Relaxed structures: C2/m Nb6C5(110) on P4/mmm TiAl(001)

4 cells of Nb6C5(110) on 15 of TiAl(001), with [1-1-2] along [100]; the film is strained by +0.7% and −0.5% in the plane and +0.0% along its normal. The learned potential PET-MAD placed the film on the substrate, for up to three pairs of terminations. DFT then relaxed up to 6 Å on each side of the interface, with the rest of the substrate held and the rest of the film rigid, and the same atoms of each slab alone.

The interface (45 Al, 60 C, 72 Nb and 45 Ti atoms), relaxed in r2SCAN+rVV10:
222
Lattice="8.4186 0 0 0 14.031 0 0 0 38.4" pbc="T T F"
Al 1.4 1.404 6.988
Al 4.207 1.404 6.988
Al 7.013 1.404 6.988
Al 1.4 4.21 6.988
Al 4.207 4.21 6.988
Al 7.013 4.21 6.988
Al 1.4 7.016 6.988
Al 4.207 7.016 6.988
Al 7.013 7.016 6.988
Al 1.4 9.822 6.988
Al 4.207 9.822 6.988
Al 7.013 9.822 6.988
Al 1.4 12.629 6.988
Al 4.207 12.629 6.988
Al 7.013 12.629 6.988
Ti 2.805 0 8.899
Ti 5.611 0 8.899
Ti 8.417 0 8.899
Ti 2.805 2.806 8.899
Ti 5.611 2.806 8.899
Ti 8.417 2.806 8.899
Ti 2.805 5.612 8.899
Ti 5.611 5.612 8.899
Ti 8.417 5.612 8.899
Ti 2.805 8.419 8.899
Ti 5.611 8.419 8.899
Ti 8.417 8.419 8.899
Ti 2.805 11.225 8.899
Ti 5.611 11.225 8.899
Ti 8.417 11.225 8.899
Al 1.402 1.403 10.938
Al 4.208 1.403 10.938
Al 7.014 1.403 10.938
Al 1.402 4.209 10.938
Al 4.208 4.209 10.938
Al 7.014 4.209 10.938
Al 1.402 7.015 10.938
Al 4.208 7.015 10.938
Al 7.014 7.015 10.938
Al 1.402 9.822 10.938
Al 4.208 9.822 10.938
Al 7.014 9.822 10.938
Al 1.402 12.628 10.938
Al 4.208 12.628 10.938
Al 7.014 12.628 10.938
Ti 0.031 5.612 12.818
Ti 5.584 8.444 12.827
Ti 2.792 5.646 12.93
Ti 5.622 5.613 12.944
Ti 2.8 8.441 12.921
Ti 8.417 8.444 12.876
Ti 0.015 13.986 12.862
Ti 0.022 2.808 13.01
Ti 2.782 2.829 12.973
Ti 5.573 2.793 13.008
Ti 2.752 11.13 12.992
Ti 0.021 11.221 12.95
Ti 5.636 11.186 13.032
Ti 5.608 14.011 13.003
Ti 2.824 13.989 13.088
Al 7.031 7.034 14.719
Al 1.227 7.072 14.782
Al 4.186 7.107 14.784
Al 7.112 9.633 14.85
Al 1.322 1.251 14.899
Al 7.038 1.36 14.929
Al 7.206 4.373 14.911
Al 7.187 12.651 14.946
Al 4.196 4.314 14.961
Al 1.509 4.436 15.04
Al 4.057 12.363 14.952
Al 4.263 9.708 15.097
Al 1.383 12.427 15.095
Al 4.067 1.583 15.176
Al 1.45 9.662 15.62
Ti 5.386 13.745 16.543
Ti 5.61 5.949 16.577
Ti 0.256 2.794 16.728
Ti 5.944 3.011 16.743
Ti 6.106 10.969 16.764
Ti 2.572 6.6 16.935
Ti 2.515 13.982 16.947
Ti 7.9 7.979 17.182
Ti 3.314 11.149 17.406
Ti 7.69 0.492 17.474
Ti 3.144 3.832 17.543
Ti 0.155 5.118 18.004
Ti 4.601 8.513 18.093
Ti 0.403 11.922 18.067
Ti 4.511 1.421 18.351
C 0.981 6.975 18.35
C 5.077 3.436 18.54
C 5.12 10.518 18.491
C 1.018 13.883 18.477
Nb 1.61 8.999 18.786
Nb 1.555 1.909 18.951
Nb 5.721 5.457 18.961
Nb 5.76 12.556 18.985
Nb 7.013 2.778 19.563
Nb 2.787 6.3 19.611
Nb 6.991 9.836 19.571
Nb 2.794 13.271 19.68
C 7.592 4.854 19.903
C 3.384 8.356 19.912
C 7.606 11.857 19.929
C 3.344 1.304 20.076
Nb 8.296 6.945 20.354
Nb 4.084 10.441 20.405
Nb 8.308 13.908 20.421
Nb 4.05 3.406 20.468
C 0.387 9.06 20.639
C 0.355 2.031 20.73
C 4.545 5.549 20.747
C 4.569 12.552 20.792
Nb 0.922 4.108 21.149
Nb 5.143 0.586 21.234
Nb 5.137 7.615 21.177
Nb 0.936 11.102 21.16
C 1.566 6.258 21.444
C 5.82 9.756 21.444
C 5.814 2.74 21.471
C 1.595 13.247 21.499
Nb 6.435 4.885 21.748
Nb 2.218 8.401 21.739
Nb 2.199 1.367 21.833
Nb 6.447 11.885 21.784
C 7 6.959 22.197
C 2.784 10.452 22.23
C 7.007 13.967 22.237
C 2.765 3.451 22.253
Nb 7.496 2.076 22.54
Nb 3.271 5.589 22.547
Nb 7.503 9.079 22.518
Nb 3.292 12.575 22.572
C 3.988 0.633 23.022
C 8.202 4.147 22.973
C 3.985 7.652 22.985
C 8.21 11.146 22.984
Nb 0.308 6.177 23.346
Nb 4.525 2.67 23.383
Nb 4.521 9.675 23.367
Nb 0.316 13.178 23.37
Nb 1.647 3.503 24.123
Nb 5.857 7.011 24.123
Nb 1.647 10.518 24.123
Nb 5.857 14.026 24.123
C 6.384 2.026 24.5
C 2.175 5.534 24.5
C 6.384 9.041 24.5
C 2.175 12.549 24.5
Nb 2.891 0.583 24.94
Nb 7.101 4.091 24.94
Nb 2.891 7.599 24.94
Nb 7.101 11.107 24.94
C 3.382 2.713 25.263
C 7.592 6.221 25.263
C 3.382 9.729 25.263
C 7.592 13.236 25.263
Nb 8.164 1.282 25.717
Nb 3.955 4.79 25.717
Nb 8.164 8.297 25.717
Nb 3.955 11.805 25.717
C 0.386 3.427 26.009
C 4.596 6.934 26.009
C 0.386 10.442 26.009
C 4.596 13.95 26.009
Nb 5.23 2.066 26.301
Nb 1.02 5.574 26.301
Nb 5.23 9.082 26.301
Nb 1.02 12.59 26.301
C 1.596 0.629 26.747
C 5.805 4.137 26.747
C 1.596 7.645 26.747
C 5.805 11.152 26.747
Nb 2.1 2.765 27.093
Nb 6.31 6.272 27.093
Nb 2.1 9.78 27.093
Nb 6.31 13.288 27.093
C 7.016 1.331 27.526
C 2.806 4.838 27.526
C 7.016 8.346 27.526
C 2.806 11.854 27.526
Nb 7.54 3.38 27.877
Nb 3.33 6.887 27.877
Nb 7.54 10.395 27.877
Nb 3.33 13.903 27.877
Nb 0.471 0.686 28.631
Nb 4.68 4.194 28.631
Nb 0.471 7.702 28.631
Nb 4.68 11.21 28.631
C 0.966 2.745 29.029
C 5.175 6.252 29.029
C 0.966 9.76 29.029
C 5.175 13.268 29.029
Nb 5.948 1.254 29.478
Nb 1.738 4.762 29.478
Nb 5.948 8.27 29.478
Nb 1.738 11.777 29.478
C 6.41 3.405 29.812
C 2.201 6.913 29.812
C 6.41 10.421 29.812
C 2.201 13.928 29.812
Nb 2.772 2.032 30.101
Nb 6.981 5.54 30.101
Nb 2.772 9.047 30.101
Nb 6.981 12.555 30.101
C 7.625 0.602 30.599
C 3.416 4.11 30.599
C 7.625 7.617 30.599
C 3.416 11.125 30.599
Nb 8.219 2.834 30.746
Nb 4.01 6.342 30.746
Nb 8.219 9.85 30.746
Nb 4.01 13.358 30.746
C 4.509 1.381 31.201
C 0.299 4.889 31.201
C 4.509 8.397 31.201
C 0.299 11.905 31.201
Nb 5.071 3.309 31.451
Nb 0.862 6.817 31.451
Nb 5.071 10.325 31.451
Nb 0.862 13.832 31.451

The strained slab of C2/m Nb6C5(110) alone (60 C and 72 Nb atoms), relaxed in r2SCAN+rVV10:
132
Lattice="8.4186 0 0 0 14.031 0 0 0 25.92" pbc="T T F"
C 1.121 0.023 6.535
C 5.33 3.531 6.535
C 1.121 7.039 6.535
C 5.33 10.546 6.535
Nb 1.554 1.887 6.912
Nb 5.764 5.395 6.912
Nb 1.554 8.903 6.912
Nb 5.764 12.411 6.912
Nb 6.932 2.804 7.617
Nb 2.723 6.311 7.617
Nb 6.932 9.819 7.617
Nb 2.723 13.327 7.616
C 3.296 1.308 7.88
C 7.505 4.816 7.88
C 3.296 8.324 7.88
C 7.505 11.831 7.88
Nb 4.029 3.359 8.319
Nb 8.238 6.867 8.319
Nb 4.029 10.374 8.319
Nb 8.238 13.882 8.319
C 0.346 1.99 8.621
C 4.555 5.497 8.621
C 0.346 9.005 8.62
C 4.555 12.513 8.621
Nb 5.092 0.567 9.121
Nb 0.882 4.075 9.121
Nb 5.092 7.583 9.121
Nb 0.882 11.09 9.121
C 5.773 2.694 9.379
C 1.564 6.202 9.379
C 5.773 9.71 9.379
C 1.564 13.217 9.379
Nb 2.168 1.335 9.783
Nb 6.378 4.843 9.783
Nb 2.168 8.351 9.783
Nb 6.378 11.858 9.783
C 2.764 3.405 10.155
C 6.973 6.913 10.155
C 2.764 10.421 10.155
C 6.973 13.929 10.155
Nb 7.496 2.002 10.481
Nb 3.287 5.51 10.481
Nb 7.496 9.018 10.481
Nb 3.287 12.525 10.481
C 3.985 0.592 10.929
C 8.194 4.1 10.929
C 3.985 7.608 10.929
C 8.194 11.116 10.929
Nb 4.52 2.636 11.303
Nb 0.311 6.144 11.303
Nb 4.52 9.652 11.303
Nb 0.311 13.159 11.303
Nb 1.638 3.465 12.055
Nb 5.847 6.972 12.055
Nb 1.638 10.48 12.055
Nb 5.847 13.988 12.055
C 6.375 1.988 12.433
C 2.165 5.496 12.433
C 6.375 9.003 12.433
C 2.165 12.511 12.433
Nb 2.882 0.545 12.872
Nb 7.091 4.053 12.872
Nb 2.882 7.561 12.872
Nb 7.091 11.068 12.872
C 3.373 2.675 13.195
C 7.582 6.183 13.195
C 3.373 9.69 13.195
C 7.582 13.198 13.195
Nb 8.155 1.244 13.649
Nb 3.946 4.752 13.649
Nb 8.155 8.259 13.649
Nb 3.946 11.767 13.649
C 0.377 3.389 13.941
C 4.586 6.896 13.941
C 0.377 10.404 13.941
C 4.586 13.912 13.941
Nb 5.221 2.028 14.233
Nb 1.011 5.536 14.233
Nb 5.221 9.044 14.233
Nb 1.011 12.552 14.233
C 1.587 0.591 14.679
C 5.796 4.099 14.679
C 1.587 7.606 14.679
C 5.796 11.114 14.679
Nb 2.091 2.727 15.025
Nb 6.3 6.234 15.025
Nb 2.091 9.742 15.025
Nb 6.3 13.25 15.025
C 7.006 1.292 15.459
C 2.797 4.8 15.459
C 7.006 8.308 15.459
C 2.797 11.816 15.459
Nb 7.53 3.341 15.809
Nb 3.321 6.849 15.809
Nb 7.53 10.357 15.809
Nb 3.321 13.864 15.809
Nb 0.461 0.648 16.563
Nb 4.671 4.156 16.563
Nb 0.461 7.664 16.563
Nb 4.671 11.171 16.563
C 0.956 2.706 16.962
C 5.166 6.214 16.962
C 0.956 9.722 16.962
C 5.166 13.23 16.962
Nb 5.938 1.216 17.411
Nb 1.729 4.724 17.411
Nb 5.938 8.232 17.411
Nb 1.729 11.739 17.411
C 6.401 3.367 17.744
C 2.192 6.875 17.744
C 6.401 10.382 17.744
C 2.192 13.89 17.744
Nb 2.763 1.994 18.034
Nb 6.972 5.502 18.034
Nb 2.763 9.009 18.034
Nb 6.972 12.517 18.034
C 7.616 0.564 18.532
C 3.407 4.072 18.532
C 7.616 7.579 18.532
C 3.407 11.087 18.532
Nb 8.21 2.796 18.679
Nb 4 6.304 18.679
Nb 8.21 9.812 18.679
Nb 4 13.319 18.679
C 4.5 1.343 19.133
C 0.29 4.851 19.133
C 4.5 8.358 19.133
C 0.29 11.866 19.133
Nb 5.061 3.271 19.383
Nb 0.852 6.779 19.383
Nb 5.061 10.286 19.383
Nb 0.852 13.794 19.383

The interface (45 Al, 60 C, 72 Nb and 45 Ti atoms), relaxed in r2SCAN+rVV10:
222
Lattice="8.4186 0 0 0 14.031 0 0 0 38.4" pbc="T T F"
Al 1.4 1.404 7.05
Al 4.207 1.404 7.05
Al 7.013 1.404 7.05
Al 1.4 4.21 7.05
Al 4.207 4.21 7.05
Al 7.013 4.21 7.05
Al 1.4 7.016 7.05
Al 4.207 7.016 7.05
Al 7.013 7.016 7.05
Al 1.4 9.822 7.05
Al 4.207 9.822 7.05
Al 7.013 9.822 7.05
Al 1.4 12.629 7.05
Al 4.207 12.629 7.05
Al 7.013 12.629 7.05
Ti 2.805 0 8.961
Ti 5.611 0 8.961
Ti 8.417 0 8.961
Ti 2.805 2.806 8.961
Ti 5.611 2.806 8.961
Ti 8.417 2.806 8.961
Ti 2.805 5.612 8.961
Ti 5.611 5.612 8.961
Ti 8.417 5.612 8.961
Ti 2.805 8.419 8.961
Ti 5.611 8.419 8.961
Ti 8.417 8.419 8.961
Ti 2.805 11.225 8.961
Ti 5.611 11.225 8.961
Ti 8.417 11.225 8.961
Al 1.402 1.403 11
Al 4.208 1.403 11
Al 7.014 1.403 11
Al 1.402 4.209 11
Al 4.208 4.209 11
Al 7.014 4.209 11
Al 1.402 7.015 11
Al 4.208 7.015 11
Al 7.014 7.015 11
Al 1.402 9.822 11
Al 4.208 9.822 11
Al 7.014 9.822 11
Al 1.402 12.628 11
Al 4.208 12.628 11
Al 7.014 12.628 11
Ti 5.617 0.023 12.864
Ti 0.027 11.157 12.894
Ti 0.032 0.012 12.953
Ti 2.812 0.033 12.999
Ti 2.75 2.861 13.03
Ti 8.403 2.885 12.95
Ti 5.588 5.593 13.012
Ti 0.028 8.387 13.044
Ti 2.799 11.188 12.996
Ti 5.641 11.204 12.992
Ti 5.581 2.876 13.063
Ti 8.382 5.631 13.15
Ti 2.789 8.369 13.083
Ti 5.637 8.351 13.078
Ti 2.786 5.617 13.152
Al 7.025 1.409 14.715
Al 7.07 12.639 14.742
Al 4.216 1.422 14.85
Al 1.271 12.54 14.841
Al 4.3 12.699 14.835
Al 1.219 1.528 14.967
Al 4.278 9.814 14.957
Al 7.183 9.874 14.975
Al 1.213 4.12 15.133
Al 6.948 6.949 15.078
Al 1.438 9.843 15.13
Al 6.97 4.072 15.236
Al 4.29 4.171 15.239
Al 4.208 6.98 15.245
Al 1.3 7.137 15.385
Ti 2.635 14.016 16.38
Ti 5.756 11.424 16.606
Ti 2.912 11.429 16.744
Ti 7.785 0.055 16.869
Ti 5.781 1.806 16.991
Ti 2.523 5.298 16.966
Ti 5.939 8.567 16.98
Ti 3.087 2.502 17.191
Ti 3.199 8.733 17.208
Ti 7.951 5.739 17.331
Ti 0.118 11.944 17.309
Ti 0.353 2.71 17.901
Ti 4.737 6.324 18
Ti 0.392 9.49 17.956
Ti 4.697 13.412 18.075
C 6.602 12.601 18.7
Nb 1.753 0.031 18.815
Nb 5.956 3.629 18.763
Nb 1.711 7.026 18.83
Nb 5.951 10.502 18.925
C 2.184 2.165 19.043
C 6.522 5.664 18.963
C 2.239 9.125 19.049
Nb 7.142 0.674 19.554
Nb 2.927 4.198 19.608
Nb 7.146 7.676 19.609
Nb 2.917 11.191 19.587
C 7.671 2.81 19.779
C 3.5 6.305 19.818
C 7.74 9.788 19.837
C 3.499 13.326 19.837
Nb 4.068 1.394 20.234
Nb 8.27 4.889 20.265
Nb 4.045 8.368 20.265
Nb 8.277 11.878 20.262
C 4.702 3.512 20.57
C 0.496 7.002 20.64
C 4.661 10.514 20.637
C 0.492 14.028 20.579
Nb 5.359 12.66 20.833
Nb 1.082 2.152 20.854
Nb 5.341 5.643 20.853
Nb 1.117 9.131 20.872
C 5.91 0.715 21.324
C 1.688 4.212 21.349
C 1.694 11.219 21.339
C 5.912 7.721 21.357
Nb 6.405 2.847 21.648
Nb 2.223 6.34 21.691
Nb 6.411 9.856 21.689
Nb 2.211 13.381 21.683
C 2.901 1.406 22.085
C 7.114 4.907 22.095
C 2.907 8.415 22.11
C 7.123 11.929 22.099
Nb 3.442 3.421 22.471
Nb 7.656 6.922 22.49
Nb 3.438 10.441 22.48
Nb 7.647 13.944 22.475
Nb 4.776 0.758 23.213
Nb 0.561 4.263 23.226
Nb 4.773 7.773 23.225
Nb 0.564 11.289 23.223
C 5.303 2.784 23.603
C 1.093 6.29 23.615
C 5.3 9.803 23.616
C 1.091 13.311 23.61
Nb 1.801 1.345 24.05
Nb 6.01 4.853 24.05
Nb 1.801 8.361 24.05
Nb 6.01 11.868 24.05
C 2.292 3.475 24.373
C 6.502 6.983 24.373
C 2.292 10.49 24.373
C 6.502 13.998 24.373
Nb 7.074 2.044 24.828
Nb 2.865 5.551 24.828
Nb 7.074 9.059 24.828
Nb 2.865 12.567 24.828
C 3.506 0.681 25.119
C 7.715 4.189 25.119
C 3.506 7.696 25.119
C 7.715 11.204 25.119
Nb 4.14 2.828 25.411
Nb 8.349 6.336 25.411
Nb 4.14 9.844 25.411
Nb 8.349 13.351 25.411
C 0.505 1.395 25.864
C 4.714 4.903 25.864
C 0.505 8.411 25.864
C 4.714 11.918 25.864
Nb 5.208 0.018 26.192
Nb 0.999 3.526 26.192
Nb 5.208 7.034 26.192
Nb 0.999 10.541 26.192
C 5.933 2.093 26.62
C 1.724 5.601 26.62
C 5.933 9.109 26.62
C 1.724 12.617 26.62
Nb 2.24 0.633 27.005
Nb 6.45 4.141 27.005
Nb 2.24 7.649 27.005
Nb 6.45 11.156 27.005
Nb 7.774 1.445 27.75
Nb 3.565 4.953 27.75
Nb 7.774 8.461 27.75
Nb 3.565 11.968 27.75
C 8.335 3.471 28.144
C 4.125 6.979 28.144
C 8.335 10.487 28.144
C 4.125 13.995 28.144
Nb 4.855 2.023 28.524
Nb 0.646 5.531 28.524
Nb 4.855 9.039 28.524
Nb 0.646 12.547 28.524
C 1.097 0.677 28.916
C 5.306 4.185 28.916
C 1.097 7.693 28.916
C 5.306 11.2 28.916
Nb 1.767 2.726 29.386
Nb 5.976 6.234 29.386
Nb 1.767 9.741 29.386
Nb 5.976 13.249 29.386
C 6.536 1.351 29.698
C 2.327 4.859 29.698
C 6.536 8.367 29.698
C 2.327 11.874 29.698
Nb 2.999 0.007 29.9
Nb 7.208 3.515 29.9
Nb 2.999 7.023 29.9
Nb 7.208 10.53 29.9
C 3.573 2.054 30.496
C 7.782 5.561 30.496
C 3.573 9.069 30.496
C 7.782 12.577 30.496
Nb 8.332 0.722 30.607
Nb 4.123 4.23 30.607
Nb 8.332 7.737 30.607
Nb 4.123 11.245 30.607
C 0.475 2.819 31.107
C 4.684 6.327 31.107
C 0.475 9.835 31.107
C 4.684 13.342 31.107
Nb 5.212 1.253 31.387
Nb 1.002 4.76 31.387
Nb 5.212 8.268 31.387
Nb 1.002 11.776 31.387

The strained slab of C2/m Nb6C5(110) alone (60 C and 72 Nb atoms), relaxed in r2SCAN+rVV10:
132
Lattice="8.4186 0 0 0 14.031 0 0 0 25.6" pbc="T T F"
Nb 1.793 0.119 6.536
Nb 6.002 3.627 6.536
Nb 1.793 7.134 6.536
Nb 6.002 10.642 6.536
C 2.324 2.052 6.808
C 6.534 5.56 6.808
C 2.324 9.067 6.808
C 6.534 12.575 6.808
Nb 7.108 0.669 7.321
Nb 2.899 4.177 7.321
Nb 7.108 7.685 7.321
Nb 2.899 11.192 7.321
C 7.641 2.832 7.427
C 3.432 6.339 7.427
C 7.641 9.847 7.427
C 3.432 13.355 7.427
Nb 4.036 1.359 7.993
Nb 8.245 4.866 7.993
Nb 4.036 8.374 7.993
Nb 8.245 11.882 7.993
C 0.466 0.017 8.228
C 4.675 3.525 8.228
C 0.466 7.032 8.228
C 4.675 10.54 8.228
Nb 1.053 2.149 8.534
Nb 5.263 5.657 8.534
Nb 1.053 9.165 8.534
Nb 5.263 12.672 8.534
C 5.917 0.705 8.999
C 1.708 4.213 8.999
C 5.917 7.72 8.999
C 1.708 11.228 8.999
Nb 6.366 2.861 9.388
Nb 2.156 6.369 9.388
Nb 6.366 9.877 9.388
Nb 2.156 13.385 9.388
C 2.883 1.418 9.777
C 7.093 4.926 9.777
C 2.883 8.434 9.777
C 7.093 11.941 9.777
Nb 3.438 3.439 10.155
Nb 7.647 6.946 10.155
Nb 3.438 10.454 10.155
Nb 7.647 13.962 10.155
Nb 4.76 0.75 10.904
Nb 0.551 4.257 10.904
Nb 4.76 7.765 10.904
Nb 0.551 11.273 10.904
C 5.29 2.786 11.302
C 1.081 6.294 11.302
C 5.29 9.802 11.302
C 1.081 13.309 11.302
Nb 1.807 1.354 11.731
Nb 6.016 4.862 11.731
Nb 1.807 8.369 11.731
Nb 6.016 11.877 11.731
C 2.298 3.483 12.055
C 6.507 6.991 12.055
C 2.298 10.499 12.055
C 6.507 14.007 12.055
Nb 7.08 2.052 12.509
Nb 2.87 5.56 12.509
Nb 7.08 9.068 12.509
Nb 2.87 12.576 12.509
C 3.511 0.69 12.8
C 7.72 4.197 12.8
C 3.511 7.705 12.8
C 7.72 11.213 12.8
Nb 4.145 2.837 13.092
Nb 8.354 6.345 13.092
Nb 4.145 9.852 13.092
Nb 8.354 13.36 13.092
C 0.51 1.404 13.545
C 4.719 4.912 13.545
C 0.51 8.419 13.545
C 4.719 11.927 13.545
Nb 5.214 0.027 13.873
Nb 1.004 3.534 13.873
Nb 5.214 7.042 13.873
Nb 1.004 10.55 13.873
C 5.939 2.102 14.301
C 1.73 5.61 14.301
C 5.939 9.117 14.301
C 1.73 12.625 14.301
Nb 2.246 0.642 14.685
Nb 6.455 4.149 14.685
Nb 2.246 7.657 14.685
Nb 6.455 11.165 14.685
Nb 7.78 1.454 15.431
Nb 3.571 4.961 15.431
Nb 7.78 8.469 15.431
Nb 3.571 11.977 15.431
C 8.34 3.48 15.825
C 4.131 6.988 15.825
C 8.34 10.495 15.825
C 4.131 14.003 15.825
Nb 4.861 2.032 16.205
Nb 0.652 5.54 16.205
Nb 4.861 9.047 16.205
Nb 0.652 12.555 16.205
C 1.102 0.686 16.597
C 5.312 4.194 16.597
C 1.102 7.701 16.597
C 5.312 11.209 16.597
Nb 1.772 2.734 17.067
Nb 5.982 6.242 17.067
Nb 1.772 9.75 17.067
Nb 5.982 13.258 17.067
C 6.542 1.36 17.379
C 2.333 4.867 17.379
C 6.542 8.375 17.379
C 2.333 11.883 17.379
Nb 3.005 0.016 17.581
Nb 7.214 3.524 17.581
Nb 3.005 7.031 17.581
Nb 7.214 10.539 17.581
C 3.578 2.062 18.177
C 7.788 5.57 18.177
C 3.578 9.078 18.177
C 7.788 12.585 18.177
Nb 8.338 0.73 18.288
Nb 4.128 4.238 18.288
Nb 8.338 7.746 18.288
Nb 4.128 11.254 18.288
C 0.48 2.828 18.788
C 4.69 6.335 18.788
C 0.48 9.843 18.788
C 4.69 13.351 18.788
Nb 5.217 1.261 19.068
Nb 1.008 4.769 19.068
Nb 5.217 8.277 19.068
Nb 1.008 11.784 19.068

The interface (45 Al, 60 C, 72 Nb and 45 Ti atoms), relaxed in r2SCAN+rVV10:
222
Lattice="8.4186 0 0 0 14.031 0 0 0 38.4" pbc="T T F"
Al 1.4 1.404 6.853
Al 4.207 1.404 6.853
Al 7.013 1.404 6.853
Al 1.4 4.21 6.853
Al 4.207 4.21 6.853
Al 7.013 4.21 6.853
Al 1.4 7.016 6.853
Al 4.207 7.016 6.853
Al 7.013 7.016 6.853
Al 1.4 9.822 6.853
Al 4.207 9.822 6.853
Al 7.013 9.822 6.853
Al 1.4 12.629 6.853
Al 4.207 12.629 6.853
Al 7.013 12.629 6.853
Ti 2.805 0 8.765
Ti 5.611 0 8.765
Ti 8.417 0 8.765
Ti 2.805 2.806 8.765
Ti 5.611 2.806 8.765
Ti 8.417 2.806 8.765
Ti 2.805 5.612 8.765
Ti 5.611 5.612 8.765
Ti 8.417 5.612 8.765
Ti 2.805 8.419 8.765
Ti 5.611 8.419 8.765
Ti 8.417 8.419 8.765
Ti 2.805 11.225 8.765
Ti 5.611 11.225 8.765
Ti 8.417 11.225 8.765
Al 1.402 1.403 10.804
Al 4.208 1.403 10.804
Al 7.014 1.403 10.804
Al 1.402 4.209 10.804
Al 4.208 4.209 10.804
Al 7.014 4.209 10.804
Al 1.402 7.015 10.804
Al 4.208 7.015 10.804
Al 7.014 7.015 10.804
Al 1.402 9.822 10.804
Al 4.208 9.822 10.804
Al 7.014 9.822 10.804
Al 1.402 12.628 10.804
Al 4.208 12.628 10.804
Al 7.014 12.628 10.804
Ti 0.005 2.845 12.656
Ti 2.831 2.828 12.735
Ti 2.848 13.954 12.705
Ti 5.619 2.838 12.792
Ti 2.788 5.684 12.762
Ti 5.553 5.667 12.838
Ti 8.389 8.404 12.83
Ti 2.827 11.187 12.836
Ti 0.044 14.009 12.791
Ti 5.62 13.989 12.794
Ti 8.397 5.681 12.878
Ti 0.025 11.162 12.877
Ti 5.594 11.177 12.896
Ti 2.762 8.432 12.978
Ti 5.579 8.421 12.958
Al 1.489 1.427 14.513
Al 4.111 1.342 14.635
Al 7.119 1.48 14.609
Al 1.418 4.205 14.558
Al 7.015 4.23 14.644
Al 4.051 4.285 14.778
Al 7.11 12.618 14.768
Al 1.572 12.652 14.81
Al 1.319 9.796 14.925
Al 4.236 12.659 14.921
Al 1.345 6.874 15.047
Al 4.009 6.894 14.954
Al 6.999 9.793 15.045
Al 7.086 6.979 15.06
Al 4.085 9.939 15.169
Ti 5.518 2.757 16.225
Ti 0.205 0.275 16.394
Ti 5.788 0.193 16.524
Ti 2.222 2.797 16.692
Ti 0.107 4.592 16.813
Ti 5.303 8.122 16.78
Ti 0.218 11.415 16.872
Ti 5.816 5.299 16.956
Ti 5.903 11.513 16.965
Ti 3.017 0.616 17.083
Ti 2.339 8.498 17.151
Ti 3.097 5.492 17.683
Ti 3.124 12.21 17.741
Ti 7.502 9.108 17.776
Ti 7.498 2.139 17.961
C 1.168 1.355 18.146
Nb 0.272 6.451 18.605
Nb 4.507 2.855 18.674
Nb 4.461 9.849 18.679
C 4.919 4.952 18.84
C 0.834 8.459 18.762
C 4.978 11.912 18.846
Nb 0.306 13.404 18.784
Nb 1.42 3.429 19.315
Nb 5.612 13.926 19.34
Nb 5.624 6.941 19.369
Nb 1.429 10.439 19.391
C 1.972 5.593 19.571
C 6.218 9.094 19.604
C 2.046 12.597 19.642
C 6.223 2.097 19.672
Nb 2.61 0.702 19.941
Nb 6.853 4.223 19.881
Nb 6.841 11.21 19.905
Nb 2.592 7.719 19.961
C 3.199 2.793 20.373
C 7.415 6.312 20.36
C 3.205 9.792 20.437
C 7.371 13.312 20.431
Nb 3.672 4.983 20.667
Nb 7.927 8.472 20.697
Nb 3.72 11.958 20.713
Nb 7.881 1.457 20.834
C 0.176 3.504 21.125
C 4.386 7.008 21.144
C 4.388 14.02 21.119
C 0.189 10.528 21.156
Nb 4.926 1.989 21.503
Nb 0.714 5.51 21.471
Nb 4.95 9.008 21.514
Nb 0.731 12.546 21.52
Nb 2.043 2.836 22.258
Nb 6.273 6.347 22.269
Nb 2.058 9.857 22.296
Nb 6.251 13.349 22.286
C 6.786 1.371 22.659
C 2.58 4.873 22.653
C 6.81 8.383 22.654
C 2.593 11.89 22.668
Nb 7.511 3.461 23.106
Nb 3.295 6.954 23.094
Nb 7.513 10.459 23.098
Nb 3.29 13.974 23.101
C 3.783 2.08 23.406
C 8.005 5.582 23.405
C 3.797 9.087 23.417
C 7.995 12.593 23.418
Nb 0.148 0.628 23.882
Nb 4.35 4.139 23.88
Nb 0.146 7.646 23.878
Nb 4.356 11.155 23.886
C 0.787 2.786 24.162
C 4.996 6.294 24.162
C 0.787 9.802 24.162
C 4.996 13.309 24.162
Nb 5.63 1.426 24.455
Nb 1.421 4.934 24.455
Nb 5.63 8.441 24.455
Nb 1.421 11.949 24.455
C 6.204 3.501 24.907
C 1.995 7.008 24.907
C 6.204 10.516 24.907
C 1.995 14.024 24.907
Nb 2.489 2.123 25.235
Nb 6.699 5.631 25.235
Nb 2.489 9.139 25.235
Nb 6.699 12.647 25.235
C 7.414 0.681 25.674
C 3.205 4.189 25.674
C 7.414 7.697 25.674
C 3.205 11.204 25.674
Nb 7.941 2.712 26.049
Nb 3.732 6.219 26.049
Nb 7.941 9.727 26.049
Nb 3.732 13.235 26.049
Nb 0.848 0.034 26.803
Nb 5.057 3.542 26.803
Nb 0.848 7.05 26.803
Nb 5.057 10.557 26.803
C 1.387 2.075 27.184
C 5.596 5.583 27.184
C 1.387 9.091 27.184
C 5.596 12.598 27.184
Nb 6.291 0.664 27.617
Nb 2.082 4.172 27.617
Nb 6.291 7.68 27.617
Nb 2.082 11.187 27.617
C 6.811 2.771 27.943
C 2.601 6.279 27.943
C 6.811 9.787 27.943
C 2.601 13.294 27.943
Nb 3.2 1.327 28.313
Nb 7.409 4.835 28.313
Nb 3.2 8.342 28.313
Nb 7.409 11.85 28.313
C 3.821 3.477 28.716
C 8.03 6.985 28.716
C 3.821 10.492 28.716
C 8.03 14 28.716
Nb 0.278 2.108 28.985
Nb 4.487 5.615 28.985
Nb 0.278 9.123 28.985
Nb 4.487 12.631 28.985
C 5.012 0.681 29.494
C 0.803 4.189 29.494
C 5.012 7.697 29.494
C 0.803 11.205 29.494
Nb 5.539 2.831 29.781
Nb 1.33 6.339 29.781
Nb 5.539 9.846 29.781
Nb 1.33 13.354 29.781
C 2.05 1.39 30.23
C 6.259 4.898 30.23
C 2.05 8.406 30.23
C 6.259 11.913 30.23
Nb 2.656 3.382 30.472
Nb 6.865 6.89 30.472
Nb 2.656 10.398 30.472
Nb 6.865 13.905 30.472
Nb 3.794 0.79 31.183
Nb 8.003 4.298 31.183
Nb 3.794 7.805 31.183
Nb 8.003 11.313 31.183
C 4.247 2.627 31.569
C 0.037 6.135 31.569
C 4.247 9.643 31.569
C 0.037 13.151 31.569
